Relaxed structures: CuCdAlS3

In CuCdAlS3, every Cu atom was replaced by Li, Ag or Au. Each began in the structure of CuCdAlS3, and the atoms and the lattice relaxed within its symmetry.

CuCdAlS3 (Cm), relaxed in optB88-vdW+U (VASP):
{"group": "Cm", "cell": {"a": 12.914, "b": 3.858, "c": 5.585, "beta": 115.42}, "sites": [["Al", "2a", 0.3433, 0, 0.3704], ["Cd", "2a", 0.17, 0.5, 0.6869], ["Cu", "2a", 0.0011, 0, 0.002], ["S", "2a", 0.1732, 0, 0.3925], ["S", "2a", 0.3505, 0.5, 0.1401], ["S", "2a", 0.4923, 0, 0.7684]]}

CuCdAlS3 (Cm), relaxed in r2SCAN+SOC (our DFT code):
{"group": "Cm", "cell": {"a": 12.812, "b": 3.835, "c": 5.529, "beta": 115.35}, "sites": [["Al", "2a", 0.3434, 0, 0.3703], ["Cd", "2a", 0.1698, 0.5, 0.6863], ["Cu", "2a", 0.0009, 0, 0.0024], ["S", "2a", 0.1725, 0, 0.3913], ["S", "2a", 0.3511, 0.5, 0.139], ["S", "2a", 0.4926, 0, 0.7709]]}

LiCdAlS3 (Cm), relaxed in PBEsol (our DFT code):
{"group": "Cm", "cell": {"a": 12.982, "b": 3.83, "c": 5.635, "beta": 115.56}, "sites": [["Al", "2a", 0.1574, 0.5, 0.6298], ["Cd", "2a", 0.3298, 0, 0.3134], ["Li", "2a", 0.4977, 0.5, 0.9936], ["S", "2a", 0.0061, 0.5, 0.2452], ["S", "2a", 0.156, 0, 0.8647], ["S", "2a", 0.3227, 0.5, 0.5931]]}

LiCdAlS3 (Cm), relaxed in r2SCAN (our DFT code):
{"group": "Cm", "cell": {"a": 13.071, "b": 3.845, "c": 5.677, "beta": 115.6}, "sites": [["Al", "2a", 0.3426, 0, 0.3702], ["Cd", "2a", 0.17, 0.5, 0.6867], ["Li", "2a", 0.0024, 0, 0.0068], ["S", "2a", 0.1786, 0, 0.4064], ["S", "2a", 0.3441, 0.5, 0.1382], ["S", "2a", 0.4927, 0, 0.7519]]}

LiCdAlS3 (Cm), relaxed in optB88-vdW+U (VASP):
{"group": "Cm", "cell": {"a": 13.092, "b": 3.859, "c": 5.689, "beta": 115.53}, "sites": [["Al", "2a", 0.1571, 0.5, 0.6295], ["Cd", "2a", 0.3301, 0, 0.3127], ["Li", "2a", 0.4978, 0.5, 0.9936], ["S", "2a", 0.008, 0.5, 0.2447], ["S", "2a", 0.1541, 0, 0.8612], ["S", "2a", 0.3226, 0.5, 0.598]]}

LiCdAlS3 (Cm), relaxed in r2SCAN+SOC (our DFT code):
{"group": "Cm", "cell": {"a": 13.069, "b": 3.844, "c": 5.676, "beta": 115.6}, "sites": [["Al", "2a", 0.3426, 0, 0.3702], ["Cd", "2a", 0.17, 0.5, 0.6867], ["Li", "2a", 0.0024, 0, 0.0068], ["S", "2a", 0.1786, 0, 0.4065], ["S", "2a", 0.344, 0.5, 0.1381], ["S", "2a", 0.4927, 0, 0.7519]]}

AgCdAlS3 (Cm), relaxed in PBEsol (our DFT code):
{"group": "Cm", "cell": {"a": 13.148, "b": 3.879, "c": 5.759, "beta": 115.91}, "sites": [["Ag", "2a", 0.0015, 0, 0.0171], ["Al", "2a", 0.1579, 0.5, 0.6841], ["Cd", "2a", 0.327, 0, 0.3369], ["S", "2a", 0.0034, 0.5, 0.746], ["S", "2a", 0.162, 0, 0.4613], ["S", "2a", 0.3179, 0.5, 0.0542]]}

AgCdAlS3 (Cm), relaxed in r2SCAN (our DFT code):
{"group": "Cm", "cell": {"a": 13.285, "b": 3.882, "c": 5.852, "beta": 115.99}, "sites": [["Ag", "2a", 0.0012, 0, 0.0195], ["Al", "2a", 0.1582, 0.5, 0.6841], ["Cd", "2a", 0.3273, 0, 0.3377], ["S", "2a", 0.0046, 0.5, 0.7403], ["S", "2a", 0.1636, 0, 0.4666], ["S", "2a", 0.3149, 0.5, 0.0515]]}

AgCdAlS3 (Cm), relaxed in optB88-vdW+U (VASP):
{"group": "Cm", "cell": {"a": 13.341, "b": 3.9, "c": 5.884, "beta": 116.05}, "sites": [["Ag", "2a", 0.0016, 0, 0.0192], ["Al", "2a", 0.158, 0.5, 0.6841], ["Cd", "2a", 0.3269, 0, 0.3375], ["S", "2a", 0.0047, 0.5, 0.7421], ["S", "2a", 0.1629, 0, 0.4662], ["S", "2a", 0.3155, 0.5, 0.0504]]}

AgCdAlS3 (Cm), relaxed in r2SCAN+SOC (our DFT code):
{"group": "Cm", "cell": {"a": 13.282, "b": 3.881, "c": 5.85, "beta": 115.99}, "sites": [["Ag", "2a", 0.0011, 0, 0.0194], ["Al", "2a", 0.1582, 0.5, 0.6841], ["Cd", "2a", 0.3273, 0, 0.3377], ["S", "2a", 0.0046, 0.5, 0.7404], ["S", "2a", 0.1636, 0, 0.4664], ["S", "2a", 0.3149, 0.5, 0.0516]]}

AuCdAlS3 (Cm), unstable to distortion according to a learned potential, relaxed in PBEsol (our DFT code):
{"group": "Cm", "cell": {"a": 12.981, "b": 3.927, "c": 5.716, "beta": 115.82}, "sites": [["Al", "2a", 0.1536, 0.5, 0.693], ["Au", "2a", 0.0279, 0, 0.024], ["Cd", "2a", 0.3164, 0, 0.315], ["S", "2a", 0.158, 0, 0.473], ["S", "2a", 0.3203, 0.5, 0.0508], ["S", "2a", 0.4934, 0, 0.7439]]}

AuCdAlS3 (Cm), unstable to distortion according to a learned potential, relaxed in r2SCAN (our DFT code):
{"group": "Cm", "cell": {"a": 13.181, "b": 3.919, "c": 5.807, "beta": 115.88}, "sites": [["Al", "2a", 0.152, 0.5, 0.6914], ["Au", "2a", 0.0348, 0, 0.0321], ["Cd", "2a", 0.3164, 0, 0.3161], ["S", "2a", 0.1583, 0, 0.4763], ["S", "2a", 0.3146, 0.5, 0.0452], ["S", "2a", 0.4936, 0, 0.7384]]}

AuCdAlS3 (Cm), unstable to distortion according to a learned potential, relaxed in optB88-vdW+U (VASP):
{"group": "Cm", "cell": {"a": 13.198, "b": 3.936, "c": 5.86, "beta": 115.89}, "sites": [["Al", "2a", 0.1521, 0.5, 0.6919], ["Au", "2a", 0.0326, 0, 0.0335], ["Cd", "2a", 0.3165, 0, 0.3141], ["S", "2a", 0.1591, 0, 0.4784], ["S", "2a", 0.3161, 0.5, 0.0433], ["S", "2a", 0.4933, 0, 0.7384]]}

AuCdAlS3 (Cm), unstable to distortion according to a learned potential, relaxed in r2SCAN+SOC (our DFT code):
{"group": "Cm", "cell": {"a": 13.167, "b": 3.924, "c": 5.794, "beta": 116.03}, "sites": [["Al", "2a", 0.1521, 0.5, 0.6918], ["Au", "2a", 0.0349, 0, 0.03], ["Cd", "2a", 0.3157, 0, 0.3156], ["S", "2a", 0.1576, 0, 0.4758], ["S", "2a", 0.3155, 0.5, 0.0462], ["S", "2a", 0.4938, 0, 0.7403]]}
